Relaxed structures from a DFT study of the gas-phase abstraction WOCl4 + CH3 → WOCl3 + CH3Cl

They can include metastable forms and fragments. Learned potentials proposed many of the starting structures.

A free molecule (3 Cl, 1 O and 1 W atoms, doublet), relaxed in ωB97X-D3(BJ):
5
pbc="F F F"
W 0.102 0.157 0.069
Cl -2.075 0.076 -0.533
Cl 0.403 -0.344 2.245
Cl 0.836 -1.49 -1.292
O 0.733 1.601 -0.49

The products' complex (1 C, 4 Cl, 3 H, 1 O and 1 W atoms, doublet), relaxed in ωB97X-D3(BJ):
10
pbc="F F F"
W -1.105 -0.99 0.362
Cl -2.633 -2.636 -0.029
Cl 0.316 -1.805 -1.253
Cl -1.046 -1.415 2.618
Cl 0.908 0.494 1.044
O -1.947 0.377 -0.106
C 1.32 1.373 -0.456
H 2.137 2.059 -0.205
H 0.423 1.914 -0.776
H 1.626 0.63 -1.2

The reactants' complex (1 C, 4 Cl, 3 H, 1 O and 1 W atoms, doublet), relaxed in ωB97X-D3(BJ):
10
pbc="F F F"
W -0.297 -0.581 1.03
Cl 1.989 -0.69 1.07
Cl -2.365 0.002 0.24
Cl -0.114 1.555 1.838
Cl -0.269 -2.26 -0.525
O -0.693 -1.421 2.408
C 0.415 0.804 -1.44
H 1.293 0.205 -1.691
H -0.519 0.612 -1.971
H 0.56 1.775 -0.961
